Relaxed structures: Pm-3m NdZn(100) on Pa-3 CuS2(100)

5 cells of NdZn(100) on 2 of CuS2(100), with [02-1] along [011]; the film is strained by −0.2% and −0.2% in the plane and +0.4% along its normal. The learned potential PET-MAD placed the film on the substrate, for up to three pairs of terminations. DFT then relaxed up to 6 Å on each side of the interface, with the rest of the substrate held and the rest of the film rigid, and the same atoms of each slab alone.

The interface (16 Cu, 20 Nd, 32 S and 20 Zn atoms), relaxed in r2SCAN+rVV10:
88
Lattice="5.7607 5.7607 0 -5.7607 5.7607 0 0 0 40.32" pbc="T T F"
S -0.616 0.732 7.385
S -2.267 3.613 7.386
S 3.494 3.613 7.386
S -0.616 6.493 7.385
Cu -0.111 2.946 8.179
Cu -2.778 5.828 8.18
Cu 2.983 5.828 8.18
Cu -0.111 8.707 8.179
S 2.281 2.369 8.452
S -5.165 5.249 8.453
S 0.596 5.249 8.453
S 2.281 8.13 8.452
S -0.605 2.273 10.36
S -2.277 5.155 10.36
S 3.484 5.155 10.36
S -0.605 8.034 10.36
Cu 2.852 2.876 10.861
Cu -5.736 5.757 10.861
Cu 0.025 5.757 10.861
Cu 2.853 8.636 10.861
S 0.588 3.47 11.484
S -3.468 6.351 11.485
S 2.293 6.351 11.485
S 0.588 9.23 11.484
S -0.481 6.394 13.258
S -2.137 9.18 13.318
S -2.33 3.552 13.458
Cu -2.68 5.789 13.582
S 5.018 6.401 13.619
Cu -0.035 2.866 13.729
Cu 2.819 5.766 13.711
Cu 0.09 8.691 13.727
S 0.685 5.098 14.323
S -3.643 7.74 14.318
S 2.181 8.171 14.682
S 0.226 10.964 15.057
Cu 3.094 3.705 15.39
Cu -2.64 3.216 16.515
Cu 0.236 5.119 16.579
S -0.431 2.869 16.821
Cu 4.588 5.071 16.802
S -1.001 6.967 16.879
Nd -3.999 6.934 17.082
S 2.356 4.58 17.193
S -0.515 8.733 17.976
S -2.693 4.626 18.301
S 5.402 5.78 18.824
Nd -1.022 2.57 19.501
Nd -0.951 6.508 19.645
S 2.06 7.098 19.667
Nd 3.109 4.5 19.777
S -3.684 7.672 19.922
Nd 1.234 9.713 20.146
Zn 0.591 4.119 21.828
Zn -2.069 4.614 22.009
Zn 5.25 5.938 22.025
Zn 2.631 7.259 21.978
Zn -0.959 8.705 22.109
Nd -3.563 7.273 22.738
Nd -0.09 6.257 23.763
Nd -1.1 2.559 23.937
Nd 3.289 4.827 23.89
Nd 1.256 9.727 23.874
Zn -0.018 0.368 25.609
Zn 1.134 3.824 25.609
Zn -2.322 4.976 25.609
Zn 2.286 7.28 25.609
Zn -1.17 8.432 25.609
Nd -1.17 2.672 27.442
Nd 3.438 4.976 27.442
Nd -0.018 6.128 27.442
Nd -3.474 7.28 27.442
Nd 1.134 9.585 27.442
Zn -0.014 0.366 29.365
Zn 1.138 3.823 29.365
Zn -2.318 4.975 29.365
Zn 2.29 7.279 29.365
Zn -1.166 8.431 29.365
Nd -1.168 2.663 31.274
Nd 3.441 4.968 31.274
Nd -0.016 6.12 31.274
Nd -3.472 7.272 31.274
Nd 1.137 9.576 31.274
Zn -0.012 0.359 33.025
Zn 1.141 3.816 33.025
Zn -2.316 4.968 33.025
Zn 2.293 7.272 33.025
Zn -1.164 8.424 33.025

The strained slab of Pm-3m NdZn(100) alone (20 Nd and 20 Zn atoms), relaxed in r2SCAN+rVV10:
40
Lattice="5.7607 5.7607 0 -5.7607 5.7607 0 0 0 26.88" pbc="T T F"
Nd -0.852 3.724 7.292
Nd -4.309 4.876 7.293
Nd 3.756 6.028 7.292
Nd 0.3 7.18 7.293
Nd -3.157 8.332 7.292
Zn 0.3 1.42 8.933
Zn 1.452 4.876 8.932
Zn -2.004 6.029 8.933
Zn 2.604 8.332 8.932
Zn -0.853 9.485 8.933
Nd -0.852 3.725 10.758
Nd -4.309 4.876 10.757
Nd 3.757 6.029 10.758
Nd 0.3 7.181 10.757
Nd -3.156 8.333 10.758
Zn 0.3 1.42 12.553
Zn 1.452 4.876 12.553
Zn -2.004 6.029 12.553
Zn 2.604 8.333 12.553
Zn -0.852 9.485 12.553
Nd -0.852 3.724 14.385
Nd -4.309 4.876 14.385
Nd 3.756 6.029 14.385
Nd 0.3 7.181 14.385
Nd -3.156 8.333 14.385
Zn 0.304 1.419 16.308
Zn 1.456 4.875 16.308
Zn -2.001 6.027 16.308
Zn 2.608 8.332 16.308
Zn -0.848 9.484 16.308
Nd -0.85 3.716 18.217
Nd -4.306 4.868 18.217
Nd 3.759 6.02 18.217
Nd 0.302 7.172 18.217
Nd -3.154 8.324 18.217
Zn 0.306 1.412 19.969
Zn 1.459 4.868 19.969
Zn -1.998 6.02 19.969
Zn 2.611 8.325 19.969
Zn -0.846 9.477 19.969
